Relaxed structures from a DFT study of an adatom of Au on free-standing monolayer SnSe (puckered)

They can include metastable forms and reference structures, such as a clean host or a free molecule. Learned potentials proposed many of the starting structures, and made any amorphous part.

A slab (AuSe50Sn50, charge -1), relaxed in HSE06:
101
Lattice="20.9809 0 0 0 22.5508 0 0 0 19" pbc="T T F"
Sn 0 22.479 6.848
Sn 0 18.127 6.949
Sn 0 4.541 6.995
Sn 4.2 4.548 7.013
Sn 8.39 4.538 7.035
Sn 12.59 4.538 7.035
Sn 16.781 4.548 7.013
Sn 0 9.081 7.023
Sn 4.204 9.078 7.028
Sn 8.398 9.092 7.045
Sn 12.583 9.092 7.044
Sn 16.776 9.078 7.028
Sn 4.123 22.518 7.043
Sn 16.858 22.518 7.043
Sn 8.364 0.019 7.083
Sn 12.616 0.019 7.083
Sn 0 13.604 7.056
Sn 4.196 13.611 7.057
Sn 8.387 13.599 7.07
Sn 12.594 13.599 7.07
Sn 16.786 13.611 7.057
Sn 8.385 18.077 7.083
Sn 12.595 18.077 7.083
Se 2.108 2.687 7.181
Se 6.299 2.678 7.221
Se 10.49 2.661 7.229
Se 14.682 2.678 7.221
Se 18.873 2.687 7.181
Se 2.099 7.209 7.193
Se 6.299 7.201 7.21
Se 10.49 7.217 7.221
Se 14.682 7.201 7.209
Se 18.882 7.209 7.193
Se 2.103 11.72 7.216
Se 6.284 11.722 7.232
Se 10.49 11.699 7.219
Se 14.697 11.722 7.232
Se 18.878 11.72 7.216
Se 2.089 16.216 7.24
Se 18.891 16.216 7.24
Sn 4.165 18.118 7.162
Sn 16.815 18.118 7.162
Se 2.056 20.676 7.229
Se 18.925 20.676 7.229
Se 6.3 16.208 7.253
Se 10.49 16.208 7.263
Se 14.68 16.208 7.253
Se 6.271 20.691 7.28
Se 10.49 20.72 7.262
Se 14.709 20.691 7.28
Se 0 0.39 9.522
Se 0 18.446 9.607
Se 4.172 0.425 9.702
Se 8.384 0.43 9.735
Se 12.597 0.43 9.735
Se 16.809 0.425 9.702
Se 0 4.949 9.654
Se 4.188 4.937 9.677
Se 8.394 4.946 9.692
Se 12.586 4.945 9.692
Se 16.793 4.937 9.677
Se 4.193 9.448 9.69
Se 16.788 9.448 9.689
Se 0 9.456 9.686
Se 8.386 9.46 9.705
Se 12.595 9.46 9.705
Se 0 13.935 9.717
Se 8.393 13.938 9.727
Se 12.588 13.938 9.727
Se 4.185 13.975 9.722
Se 16.796 13.975 9.722
Se 8.396 18.46 9.747
Se 12.585 18.46 9.747
Sn 2.079 2.273 9.842
Sn 18.902 2.273 9.842
Se 4.217 18.382 9.828
Se 16.764 18.382 9.828
Sn 6.263 2.29 9.885
Sn 10.49 2.294 9.895
Sn 14.718 2.289 9.885
Sn 2.094 6.813 9.853
Sn 6.289 6.814 9.868
Sn 10.49 6.818 9.879
Sn 14.691 6.814 9.868
Sn 18.886 6.813 9.853
Sn 2.096 11.332 9.875
Sn 6.294 11.327 9.89
Sn 14.687 11.327 9.89
Sn 18.885 11.332 9.875
Sn 10.491 11.36 9.882
Sn 2.09 15.84 9.904
Sn 10.49 15.789 9.923
Sn 18.89 15.84 9.904
Sn 6.257 15.882 9.92
Sn 14.724 15.882 9.92
Sn 6.252 20.281 9.947
Sn 10.49 20.339 9.922
Sn 14.729 20.281 9.946
Sn 1.911 20.382 10.115
Sn 19.07 20.382 10.115
Au 0 20.747 12.152

A slab (AuSe50Sn50, charge -1), relaxed in HSE06:
101
Lattice="20.9809 0 0 0 22.5508 0 0 0 19" pbc="T T F"
Sn -0.001 22.474 6.853
Sn 0 4.535 7.01
Sn 4.2 4.54 7.027
Sn 8.389 4.532 7.049
Sn 12.59 4.532 7.048
Sn 16.78 4.54 7.027
Sn 0 9.072 7.028
Sn 4.204 9.07 7.034
Sn 8.399 9.082 7.049
Sn 16.776 9.07 7.034
Sn -0.001 18.122 6.951
Sn 8.364 0.013 7.091
Sn 12.616 0.013 7.091
Sn 12.582 9.082 7.05
Sn -0.001 13.595 7.054
Sn 4.195 13.6 7.054
Sn 8.387 13.588 7.066
Sn 12.593 13.588 7.066
Sn 16.785 13.6 7.055
Sn 8.385 18.069 7.082
Sn 12.595 18.07 7.083
Sn 4.124 22.513 7.052
Sn 16.857 22.513 7.05
Se 2.108 2.68 7.198
Se 6.298 2.67 7.236
Se 10.49 2.656 7.242
Se 14.681 2.67 7.234
Se 18.872 2.68 7.196
Se 2.099 7.199 7.204
Se 6.299 7.193 7.221
Se 10.49 7.206 7.232
Se 14.682 7.193 7.22
Se 18.881 7.199 7.204
Se 2.102 11.711 7.217
Se 6.284 11.711 7.232
Se 10.49 11.689 7.219
Se 14.697 11.712 7.233
Se 18.878 11.711 7.217
Se 2.09 16.209 7.238
Se 18.891 16.21 7.239
Sn 4.166 18.11 7.162
Sn 16.815 18.111 7.164
Se 2.055 20.671 7.234
Se 18.925 20.671 7.228
Se 6.301 16.2 7.252
Se 10.49 16.201 7.26
Se 14.679 16.201 7.251
Se 6.272 20.685 7.284
Se 10.49 20.714 7.268
Se 14.709 20.684 7.283
Se -0.002 0.383 9.53
Se 0.002 18.438 9.611
Se 4.171 0.415 9.713
Se 8.384 0.42 9.744
Se 12.596 0.42 9.744
Se 16.808 0.415 9.712
Se -0.001 4.941 9.669
Se 4.187 4.93 9.69
Se 8.394 4.94 9.706
Se 12.586 4.94 9.705
Se 16.793 4.93 9.69
Se 4.192 9.444 9.695
Se 16.788 9.444 9.694
Se -0.001 9.451 9.689
Se 8.385 9.455 9.709
Se 12.595 9.455 9.71
Se -0.001 13.929 9.714
Se 8.393 13.93 9.723
Se 12.588 13.931 9.722
Se 4.185 13.967 9.719
Se 16.796 13.968 9.719
Se 8.395 18.449 9.747
Se 12.586 18.45 9.748
Se 4.218 18.373 9.828
Se 16.764 18.373 9.829
Sn 2.08 2.264 9.857
Sn 6.263 2.278 9.899
Sn 10.49 2.284 9.907
Sn 14.717 2.279 9.897
Sn 18.899 2.264 9.856
Sn 2.094 6.807 9.865
Sn 6.289 6.808 9.879
Sn 10.49 6.813 9.891
Sn 14.691 6.808 9.879
Sn 18.886 6.807 9.865
Sn 2.095 11.328 9.877
Sn 6.294 11.323 9.892
Sn 14.687 11.324 9.893
Sn 18.885 11.328 9.877
Sn 10.49 11.355 9.884
Sn 2.091 15.833 9.901
Sn 10.49 15.783 9.921
Sn 18.89 15.835 9.901
Sn 6.257 15.873 9.919
Sn 14.723 15.874 9.918
Sn 10.49 20.327 9.927
Sn 14.73 20.272 9.948
Sn 6.252 20.271 9.95
Sn 1.914 20.373 10.117
Sn 19.071 20.376 10.115
Au -0.002 20.752 12.147

A slab (AuSe50Sn50, charge -2, net moment 1 μB), relaxed in HSE06:
101
Lattice="20.9809 0 0 0 22.5508 0 0 0 19" pbc="T T F"
Sn 0 22.458 6.836
Sn 0 4.516 6.948
Sn 0 18.113 6.901
Sn 4.225 4.53 6.973
Sn 8.393 4.538 7.011
Sn 12.589 4.538 7.012
Sn 16.757 4.53 6.973
Sn 0 9.058 6.955
Sn 4.225 9.065 6.971
Sn 8.419 9.09 7.002
Sn 12.563 9.09 7.002
Sn 16.757 9.066 6.972
Sn 0 13.588 6.986
Sn 4.22 13.597 6.994
Sn 8.4 13.605 7.024
Sn 12.582 13.606 7.024
Sn 16.762 13.597 6.995
Sn 4.134 22.501 7.011
Sn 16.848 22.499 7.011
Sn 8.384 0.026 7.058
Sn 12.599 0.026 7.059
Se 2.115 2.667 7.118
Se 18.866 2.667 7.119
Se 2.104 7.188 7.112
Se 6.308 7.173 7.144
Se 14.674 7.173 7.144
Se 18.878 7.188 7.112
Se 2.108 11.706 7.124
Se 10.491 11.664 7.15
Se 18.874 11.706 7.124
Sn 4.184 18.11 7.108
Sn 8.395 18.085 7.055
Sn 12.587 18.084 7.055
Sn 16.798 18.11 7.109
Se 6.304 2.639 7.174
Se 10.491 2.634 7.185
Se 14.677 2.639 7.174
Se 10.491 7.165 7.164
Se 6.297 11.688 7.152
Se 14.685 11.689 7.152
Se 2.1 16.202 7.155
Se 6.31 16.183 7.187
Se 10.491 16.178 7.203
Se 14.672 16.183 7.187
Se 18.882 16.201 7.155
Se 2.061 20.65 7.164
Se 18.921 20.649 7.165
Se 6.285 20.671 7.222
Se 10.491 20.684 7.22
Se 14.697 20.67 7.222
Se 0 0.351 9.517
Se 0 4.918 9.603
Se 4.176 4.911 9.633
Se 16.805 4.911 9.633
Se 0 9.422 9.615
Se 4.183 9.426 9.628
Se 16.799 9.427 9.629
Se 0.001 13.9 9.646
Se 0.001 18.379 9.563
Se 4.159 0.393 9.669
Se 8.38 0.413 9.71
Se 12.602 0.413 9.71
Se 16.823 0.393 9.669
Se 8.384 4.932 9.664
Se 12.597 4.932 9.665
Se 8.384 9.442 9.659
Se 12.598 9.442 9.659
Se 4.179 13.94 9.657
Se 8.387 13.917 9.679
Se 12.594 13.917 9.679
Se 16.803 13.941 9.658
Se 8.388 18.441 9.717
Se 12.593 18.44 9.717
Sn 2.071 2.288 9.779
Sn 6.237 2.27 9.836
Sn 10.491 2.276 9.848
Sn 14.745 2.27 9.836
Sn 18.911 2.287 9.779
Sn 2.082 6.823 9.772
Sn 6.267 6.809 9.801
Sn 10.491 6.798 9.823
Sn 14.715 6.809 9.801
Sn 18.9 6.823 9.772
Sn 2.081 11.342 9.781
Sn 6.278 11.318 9.809
Sn 10.491 11.344 9.813
Sn 14.704 11.319 9.809
Sn 18.901 11.342 9.782
Sn 2.079 15.844 9.816
Sn 18.903 15.844 9.816
Se 4.205 18.36 9.773
Se 16.777 18.359 9.774
Sn 10.491 15.765 9.861
Sn 6.232 15.869 9.851
Sn 14.75 15.87 9.852
Sn 6.228 20.274 9.885
Sn 10.491 20.312 9.878
Sn 14.754 20.273 9.886
Sn 1.871 20.383 10.052
Sn 19.115 20.383 10.055
Au 0.002 20.654 12.164

A slab (AuSe50Sn50, charge -2, net moment 1 μB), relaxed in HSE06:
101
Lattice="20.9809 0 0 0 22.5508 0 0 0 19" pbc="T T F"
Au 18.237 0.803 7.034
Sn 20.598 22.239 7.732
Sn 15.751 0.589 7.904
Sn 12.789 22.346 8.176
Sn 4.174 22.344 8.407
Se 2.093 2.852 8.494
Se 18.88 3.153 8.51
Sn 0.083 4.86 8.549
Se 18.972 20.172 8.499
Sn 8.444 22.399 8.475
Se 6.289 2.736 8.642
Se 10.487 2.852 8.608
Sn 4.207 4.642 8.572
Sn 8.348 4.65 8.615
Sn 12.465 4.853 8.601
Sn 16.847 5.026 8.586
Sn 16.752 17.908 8.601
Sn 20.912 18.073 8.649
Se 14.5 20.197 8.554
Se 2.267 20.339 8.65
Se 14.768 3.137 8.69
Sn 12.575 18.019 8.72
Sn 4.16 18.006 8.824
Se 10.415 20.462 8.756
Se 6.328 20.592 8.775
Sn 8.411 17.94 8.878
Se 14.664 7.401 9.044
Se 18.929 7.415 9.036
Sn 4.237 9.237 9.021
Sn 8.344 9.225 9.037
Sn 12.537 9.245 8.996
Sn 0.076 9.26 8.97
Sn 16.788 9.265 8.958
Sn 0.045 13.63 9.014
Sn 16.775 13.602 8.981
Se 14.63 16.061 9.025
Se 18.888 16.075 8.978
Se 2.142 7.348 9.056
Se 6.289 7.315 9.076
Se 10.465 7.308 9.054
Sn 12.534 13.596 9.059
Sn 4.226 13.673 9.111
Sn 8.366 13.651 9.142
Se 2.204 16.038 9.14
Se 14.663 11.719 9.222
Se 18.904 11.742 9.195
Se 10.4 16.01 9.215
Se 2.129 11.746 9.269
Se 6.303 11.679 9.343
Se 10.47 11.702 9.318
Se 6.335 16.031 9.269
Se 16.669 0.432 10.433
Se 20.816 0.378 10.352
Se 12.702 0.457 10.778
Se 4.12 0.406 11.013
Sn 18.813 2.183 10.99
Se 8.439 0.436 11.085
Sn 1.892 2.163 11.053
Sn 18.92 20.384 11.15
Sn 10.58 2.266 11.214
Se 16.793 18.489 11.216
Sn 14.681 20.35 11.216
Sn 6.256 2.25 11.268
Sn 14.76 2.266 11.253
Se 4.165 4.81 11.272
Se 8.377 4.834 11.313
Se 0.012 4.911 11.252
Se 12.605 4.918 11.279
Se 16.825 5.024 11.282
Se 0.014 18.453 11.324
Sn 2.099 20.364 11.31
Se 12.565 18.448 11.383
Sn 10.491 20.364 11.425
Se 4.225 18.517 11.478
Se 8.375 18.521 11.509
Sn 6.292 20.405 11.475
Sn 2.114 6.716 11.65
Sn 14.691 6.81 11.649
Sn 18.943 6.808 11.646
Se 16.8 9.463 11.642
Se 16.787 14.008 11.627
Sn 6.254 6.665 11.66
Sn 10.46 6.727 11.658
Se 4.184 9.408 11.712
Se 8.404 9.368 11.726
Se 12.591 9.425 11.683
Se 0.019 9.469 11.653
Se 12.607 13.988 11.721
Se 20.971 14.022 11.671
Sn 14.682 15.905 11.701
Sn 18.883 15.926 11.659
Sn 18.908 11.344 11.843
Se 4.21 13.923 11.799
Se 8.402 13.893 11.836
Sn 2.12 15.88 11.784
Sn 2.138 11.324 11.909
Sn 10.455 11.279 11.949
Sn 14.676 11.314 11.868
Sn 6.311 15.802 11.91
Sn 10.479 15.833 11.862
Sn 6.293 11.286 11.966

A slab (AuSe50Sn50, charge +1), relaxed in rev-vdW-DF2:
101
Lattice="21.3365 0 0 0 21.9672 0 0 0 19" pbc="T T F"
Sn 0.016 8.899 7.834
Sn 4.3 8.881 7.782
Sn 8.536 8.866 7.776
Sn 12.771 8.881 7.782
Sn 17.055 8.899 7.834
Sn 0.001 13.284 7.84
Sn 4.272 13.276 7.803
Sn 8.536 13.273 7.779
Sn 12.799 13.276 7.803
Sn 17.071 13.284 7.84
Sn 8.536 0.085 7.929
Sn 8.536 4.45 7.865
Sn 0.015 4.526 7.942
Sn 4.275 4.472 7.897
Sn 12.796 4.472 7.897
Sn 17.056 4.526 7.943
Se 6.398 6.927 7.943
Se 10.674 6.927 7.943
Se 2.123 11.346 7.943
Se 6.405 11.32 7.903
Se 10.667 11.32 7.903
Se 14.948 11.346 7.943
Sn 4.281 17.663 7.893
Sn 8.536 17.679 7.874
Sn 12.79 17.663 7.893
Sn 4.254 0.102 8.001
Sn 12.817 0.102 8.001
Se 2.149 6.946 7.981
Se 14.922 6.945 7.981
Se 19.204 6.964 8.009
Se 19.204 11.338 7.967
Se 2.147 15.721 8.01
Se 6.417 15.721 7.954
Se 10.654 15.721 7.953
Se 14.924 15.721 8.01
Sn 0.008 17.677 7.974
Sn 17.062 17.677 7.973
Se 6.399 2.531 8.062
Se 10.672 2.531 8.062
Se 2.109 2.554 8.145
Se 14.963 2.554 8.145
Se 19.204 15.753 8.074
Se 6.389 20.13 8.072
Se 10.682 20.129 8.072
Se 2.136 20.117 8.195
Se 14.935 20.117 8.194
Sn 0.02 0.085 8.294
Sn 17.05 0.085 8.293
Se 19.204 2.626 8.307
Se 19.204 20.063 8.319
Se 8.536 9.142 10.49
Se 4.283 9.165 10.503
Se 12.788 9.165 10.503
Se 4.303 13.483 10.525
Se 8.535 13.479 10.5
Se 12.768 13.483 10.525
Se 8.535 0.342 10.648
Se 4.309 4.812 10.606
Se 8.536 4.784 10.572
Se 12.762 4.812 10.606
Se 0.013 9.169 10.553
Se 17.058 9.169 10.552
Sn 6.443 11.119 10.622
Sn 10.629 11.119 10.622
Se 0.013 13.496 10.567
Se 17.058 13.495 10.567
Se 4.348 17.827 10.613
Se 12.722 17.827 10.612
Se 8.535 17.894 10.603
Se 4.275 0.403 10.715
Se 12.796 0.403 10.714
Se 0.06 4.901 10.663
Se 17.012 4.9 10.664
Sn 6.457 6.742 10.669
Sn 10.614 6.742 10.668
Sn 2.275 6.863 10.694
Sn 14.797 6.863 10.694
Sn 19.204 6.94 10.721
Sn 2.172 11.121 10.657
Sn 14.9 11.121 10.657
Sn 19.204 11.121 10.682
Sn 2.177 15.415 10.716
Sn 14.894 15.415 10.716
Sn 6.412 15.452 10.669
Sn 10.659 15.451 10.669
Se 0.1 17.799 10.718
Se 16.97 17.799 10.717
Sn 6.431 2.292 10.784
Sn 10.64 2.292 10.783
Sn 19.204 15.381 10.77
Sn 6.42 19.83 10.777
Sn 10.651 19.83 10.776
Sn 2.273 2.49 10.865
Sn 14.798 2.49 10.865
Sn 2.216 19.763 10.904
Sn 14.855 19.762 10.902
Se 0.333 0.272 11.027
Se 16.736 0.271 11.027
Sn 19.204 3.097 10.975
Sn 19.203 19.481 10.974
Au 19.203 0.327 11.224

A slab (AuSe50Sn50, net moment 1 μB), relaxed in rev-vdW-DF2:
101
Lattice="21.3365 0 0 0 21.9672 0 0 0 19" pbc="T T F"
Sn 0 0.013 7.281
Sn 0 8.873 7.349
Sn 8.561 8.865 7.336
Sn 12.776 8.865 7.336
Sn 8.527 4.442 7.41
Sn 12.811 4.443 7.411
Sn 0 4.491 7.432
Sn 4.294 4.487 7.359
Sn 17.043 4.488 7.36
Sn 4.287 8.872 7.353
Sn 17.049 8.872 7.354
Sn 0 13.261 7.384
Sn 4.28 13.266 7.371
Sn 8.54 13.283 7.363
Sn 12.797 13.283 7.363
Sn 17.057 13.265 7.37
Sn 0 17.635 7.394
Sn 8.532 17.695 7.444
Sn 12.804 17.695 7.444
Sn 4.206 0.084 7.537
Sn 8.514 0.081 7.469
Sn 12.823 0.081 7.469
Sn 17.131 0.084 7.538
Se 10.669 2.511 7.544
Se 2.142 6.947 7.474
Se 10.669 6.909 7.477
Se 14.906 6.95 7.473
Se 19.195 6.947 7.474
Se 6.431 6.95 7.472
Se 2.141 11.333 7.474
Se 6.417 11.339 7.46
Se 14.92 11.34 7.46
Se 19.196 11.333 7.474
Se 10.668 11.356 7.46
Se 2.145 15.713 7.545
Se 6.396 15.747 7.526
Se 14.94 15.746 7.526
Se 19.192 15.712 7.546
Se 10.668 15.764 7.516
Sn 4.269 17.661 7.492
Sn 17.068 17.66 7.492
Se 6.389 2.51 7.57
Se 14.948 2.51 7.57
Se 2.176 2.598 7.585
Se 19.161 2.598 7.584
Se 6.366 20.122 7.606
Se 10.668 20.122 7.582
Se 14.971 20.122 7.607
Se 2.059 20.13 7.788
Se 19.278 20.13 7.788
Se 0.001 0.794 9.913
Se 8.555 9.144 10.045
Se 12.781 9.144 10.046
Se 8.542 4.748 10.113
Se 12.795 4.748 10.114
Se 0 4.816 10.129
Se 4.308 4.811 10.066
Se 17.029 4.811 10.067
Se 0 9.136 10.064
Se 4.288 9.143 10.064
Se 17.048 9.143 10.065
Se 0 13.473 10.104
Se 4.29 13.489 10.091
Se 8.549 13.516 10.077
Se 12.788 13.516 10.077
Se 17.047 13.489 10.09
Se 0 17.779 10.116
Se 8.528 0.349 10.181
Se 12.809 0.349 10.182
Se 4.239 0.356 10.238
Se 17.098 0.357 10.238
Sn 2.148 6.734 10.193
Sn 6.444 6.721 10.191
Sn 10.668 6.682 10.198
Sn 14.893 6.721 10.191
Sn 19.189 6.734 10.193
Sn 2.146 11.063 10.186
Sn 6.425 11.071 10.173
Sn 10.669 11.092 10.176
Sn 14.912 11.071 10.174
Sn 19.19 11.063 10.186
Sn 6.401 15.447 10.237
Sn 10.668 15.449 10.221
Sn 14.936 15.447 10.237
Se 4.321 17.828 10.222
Se 17.015 17.827 10.223
Se 8.532 17.917 10.165
Se 12.804 17.917 10.165
Sn 6.388 2.281 10.291
Sn 10.669 2.29 10.261
Sn 14.95 2.281 10.291
Sn 2.253 2.455 10.314
Sn 19.084 2.456 10.314
Sn 2.14 15.388 10.25
Sn 19.197 15.387 10.251
Sn 6.411 19.849 10.312
Sn 14.926 19.849 10.312
Sn 10.668 19.853 10.291
Sn 2.122 19.672 10.495
Sn 19.215 19.671 10.495
Au -0.001 20.954 11.719

A slab (AuSe50Sn50, charge -1), relaxed in r2SCAN+rVV10:
101
Lattice="20.8404 0 0 0 22.4615 0 0 0 19" pbc="T T F"
Sn 0 22.377 6.898
Sn 0.001 18.028 7.035
Sn 0.001 4.504 7.083
Sn 4.172 4.513 7.102
Sn 8.335 4.504 7.133
Sn 12.506 4.504 7.132
Sn 16.669 4.514 7.101
Sn 0.001 9.023 7.105
Sn 4.178 9.019 7.112
Sn 8.343 9.034 7.131
Sn 12.499 9.034 7.131
Sn 16.663 9.02 7.111
Sn 0.001 13.523 7.122
Sn 4.168 13.534 7.128
Sn 8.333 13.518 7.138
Sn 12.508 13.518 7.138
Sn 16.674 13.534 7.129
Sn 12.508 17.988 7.15
Sn 4.102 22.421 7.126
Sn 16.739 22.422 7.124
Sn 8.309 0.006 7.166
Sn 12.532 0.007 7.166
Sn 4.147 18.017 7.217
Sn 8.333 17.988 7.15
Sn 16.695 18.017 7.217
Se 2.097 2.662 7.337
Se 18.744 2.663 7.335
Se 2.086 7.16 7.348
Se 18.755 7.161 7.347
Se 2.042 20.579 7.339
Se 18.799 20.58 7.339
Se 6.255 2.649 7.378
Se 10.421 2.634 7.389
Se 14.586 2.65 7.377
Se 6.259 7.153 7.368
Se 10.421 7.166 7.38
Se 14.582 7.153 7.367
Se 10.421 11.629 7.364
Se 2.09 11.651 7.36
Se 6.243 11.654 7.377
Se 14.599 11.655 7.376
Se 18.752 11.651 7.359
Se 2.077 16.129 7.377
Se 6.264 16.121 7.381
Se 10.421 16.128 7.4
Se 14.578 16.121 7.381
Se 18.764 16.129 7.377
Se 6.23 20.595 7.42
Se 10.421 20.625 7.407
Se 14.611 20.596 7.419
Se -0.001 0.399 9.572
Se 0 4.911 9.743
Se 0.001 18.357 9.692
Se 4.141 0.397 9.791
Se 8.326 0.406 9.822
Se 12.516 0.407 9.822
Se 16.7 0.398 9.789
Se 4.161 4.901 9.767
Se 8.339 4.907 9.792
Se 12.503 4.908 9.791
Se 16.68 4.902 9.765
Se 0.001 9.404 9.767
Se 4.166 9.397 9.773
Se 8.331 9.408 9.792
Se 12.511 9.409 9.792
Se 16.675 9.397 9.772
Se 0 13.864 9.783
Se 4.158 13.903 9.794
Se 8.337 13.866 9.795
Se 12.506 13.867 9.795
Se 16.684 13.903 9.794
Se 8.342 18.367 9.816
Se 12.501 18.367 9.815
Se 4.196 18.277 9.885
Se 16.647 18.279 9.885
Sn 2.058 2.241 10.002
Sn 18.782 2.242 10
Sn 6.218 2.257 10.041
Sn 14.623 2.258 10.04
Sn 2.081 6.766 10.01
Sn 6.246 6.768 10.028
Sn 10.421 6.774 10.04
Sn 14.595 6.768 10.027
Sn 18.761 6.767 10.01
Sn 2.084 11.27 10.021
Sn 6.252 11.269 10.038
Sn 10.421 11.298 10.031
Sn 14.589 11.269 10.038
Sn 18.758 11.27 10.021
Sn 2.073 15.763 10.043
Sn 18.77 15.762 10.043
Sn 10.42 2.262 10.054
Sn 10.421 15.709 10.061
Sn 6.215 15.801 10.052
Sn 14.626 15.8 10.052
Sn 6.212 20.18 10.084
Sn 10.42 20.237 10.065
Sn 14.629 20.181 10.083
Sn 1.934 20.277 10.204
Sn 18.912 20.279 10.207
Au 0.006 20.806 12.102

A slab (AuSe50Sn50, charge -1), relaxed in rev-vdW-DF2:
101
Lattice="21.3365 0 0 0 21.9672 0 0 0 19" pbc="T T F"
Sn 0 21.935 6.834
Sn -0.001 17.695 6.915
Sn 4.189 0.021 7.111
Sn 17.147 0.022 7.109
Sn 8.513 0.068 7.138
Sn 12.823 0.068 7.137
Sn 0 4.462 7.058
Sn 4.273 4.465 7.068
Sn 8.527 4.458 7.102
Sn 12.809 4.458 7.102
Sn 17.063 4.465 7.067
Sn 0 8.879 7.073
Sn 4.278 8.879 7.087
Sn 8.547 8.889 7.103
Sn 12.789 8.889 7.103
Sn 17.058 8.879 7.087
Sn 0 13.284 7.093
Sn 4.269 13.291 7.099
Sn 8.526 13.294 7.127
Sn 12.81 13.293 7.127
Sn 17.067 13.291 7.099
Sn 8.519 17.663 7.142
Sn 12.817 17.663 7.142
Se 6.406 2.53 7.205
Se 10.668 2.523 7.21
Se 14.931 2.531 7.204
Se 2.15 2.551 7.159
Se 19.187 2.551 7.158
Se 2.138 6.945 7.165
Se 6.411 6.942 7.188
Se 10.668 6.946 7.205
Se 14.925 6.942 7.188
Se 19.199 6.946 7.165
Se 2.139 11.336 7.179
Se 6.401 11.342 7.2
Se 10.668 11.337 7.204
Se 14.936 11.342 7.201
Se 19.198 11.337 7.178
Se 2.134 15.714 7.186
Se 6.396 15.729 7.232
Se 10.668 15.735 7.228
Se 14.94 15.729 7.231
Se 19.203 15.714 7.186
Sn 4.22 17.691 7.199
Sn 17.116 17.692 7.199
Se 2.09 20.08 7.18
Se 6.381 20.102 7.241
Se 10.669 20.113 7.235
Se 14.956 20.101 7.241
Se 19.246 20.081 7.178
Se 0.001 0.331 9.548
Se -0.001 17.881 9.612
Se 4.238 0.341 9.822
Se 8.528 0.343 9.844
Se 12.81 0.343 9.843
Se 17.101 0.34 9.821
Se 0.001 4.749 9.765
Se 4.259 4.733 9.782
Se 8.535 4.74 9.81
Se 12.803 4.74 9.81
Se 17.079 4.732 9.781
Se 0.001 9.134 9.784
Se 4.267 9.133 9.798
Se 8.53 9.14 9.813
Se 12.808 9.139 9.813
Se 17.071 9.132 9.798
Se 0.001 13.506 9.803
Se 4.253 13.534 9.813
Se 8.535 13.522 9.833
Se 12.802 13.521 9.834
Se 17.085 13.533 9.813
Sn 2.119 2.261 9.868
Sn 6.365 2.261 9.918
Sn 10.669 2.271 9.924
Sn 14.972 2.26 9.917
Sn 19.217 2.261 9.868
Sn 2.133 6.675 9.875
Sn 6.399 6.674 9.895
Sn 10.669 6.671 9.912
Sn 14.938 6.674 9.894
Sn 19.204 6.675 9.875
Sn 2.129 11.077 9.888
Sn 6.406 11.072 9.907
Sn 10.668 11.103 9.914
Sn 14.931 11.072 9.908
Sn 19.208 11.077 9.888
Sn 10.668 15.443 9.937
Sn 2.128 15.47 9.902
Sn 6.353 15.508 9.947
Sn 14.983 15.508 9.947
Sn 19.208 15.47 9.903
Se 4.264 17.876 9.912
Se 8.526 17.923 9.854
Se 12.811 17.923 9.854
Se 17.073 17.875 9.913
Sn 10.669 19.859 9.943
Sn 6.353 19.823 9.957
Sn 14.984 19.823 9.956
Sn 1.921 19.888 10.123
Sn 19.412 19.888 10.121
Au 21.334 20.172 12.166

A slab (AuSe50Sn50, charge -2, net moment 1 μB), relaxed in rev-vdW-DF2:
101
Lattice="21.3365 0 0 0 21.9672 0 0 0 19" pbc="T T F"
Au 19.141 0.361 6.841
Sn 17.227 0.118 8.946
Sn 21.076 0.117 8.896
Sn 4.211 0.061 9.11
Sn 8.53 0.115 9.127
Sn 12.82 0.088 9.111
Sn 4.227 4.466 9.146
Sn 8.525 4.494 9.15
Sn 12.807 4.489 9.15
Sn 4.212 17.716 9.118
Sn 8.523 17.67 9.134
Sn 12.816 17.727 9.12
Sn 17.028 17.672 9.149
Se 2.117 20.068 9.124
Se 14.919 20.066 9.131
Se 2.094 2.539 9.21
Se 6.39 2.525 9.202
Se 10.661 2.521 9.204
Se 14.936 2.528 9.212
Sn 17.03 4.486 9.189
Sn 21.302 4.465 9.193
Se 6.394 6.923 9.239
Se 10.651 6.918 9.239
Sn 4.264 8.881 9.174
Sn 8.525 8.891 9.161
Sn 12.766 8.905 9.178
Sn 17.025 8.886 9.186
Sn 21.311 8.87 9.185
Se 2.122 11.324 9.243
Se 6.386 11.323 9.235
Se 10.661 11.309 9.237
Se 14.91 11.314 9.246
Sn 4.266 13.275 9.158
Sn 8.523 13.327 9.157
Sn 12.76 13.295 9.162
Sn 17.031 13.282 9.174
Sn 21.307 13.269 9.169
Se 2.109 15.728 9.225
Se 6.396 15.705 9.212
Se 10.651 15.702 9.214
Se 14.925 15.707 9.226
Se 19.18 15.695 9.229
Sn 21.307 17.66 9.154
Se 6.385 20.112 9.191
Se 10.666 20.099 9.192
Se 2.117 6.924 9.256
Se 14.925 6.91 9.258
Se 19.179 6.943 9.266
Se 19.184 11.322 9.252
Se 19.185 2.52 9.446
Se 19.174 20.063 9.41
Se 4.222 0.317 11.821
Se 8.517 0.335 11.835
Se 12.81 0.328 11.823
Se 21.277 0.295 11.846
Se 4.239 17.91 11.832
Se 8.511 17.929 11.841
Se 12.8 17.922 11.833
Sn 2.047 19.922 11.836
Sn 14.979 19.898 11.843
Se 17.104 0.309 11.873
Sn 2.021 2.247 11.919
Sn 15.004 2.231 11.922
Sn 6.341 2.276 11.905
Sn 10.664 2.264 11.909
Se 4.246 4.706 11.858
Se 8.511 4.713 11.861
Se 12.787 4.727 11.862
Se 17.048 4.727 11.9
Se 21.333 4.729 11.903
Sn 6.349 6.663 11.945
Sn 10.652 6.652 11.944
Se 4.251 9.122 11.88
Se 8.51 9.137 11.866
Se 12.78 9.13 11.884
Se 17.058 9.131 11.896
Se 21.326 9.117 11.894
Sn 6.375 11.094 11.943
Sn 10.625 11.088 11.945
Se 4.24 13.525 11.864
Se 8.514 13.525 11.866
Se 12.788 13.537 11.869
Se 17.059 13.518 11.882
Se 21.325 13.515 11.878
Sn 2.106 15.511 11.936
Sn 6.346 15.506 11.916
Sn 10.649 15.489 11.918
Sn 14.925 15.494 11.938
Sn 19.19 15.501 11.937
Se 17.062 17.902 11.864
Se 21.317 17.898 11.869
Sn 6.342 19.874 11.901
Sn 10.659 19.857 11.9
Sn 2.11 6.689 11.967
Sn 14.924 6.673 11.97
Sn 19.188 6.684 11.971
Sn 2.11 11.1 11.951
Sn 14.915 11.08 11.954
Sn 19.194 11.1 11.961
Sn 19.199 19.922 12.109
Sn 19.199 2.206 12.159
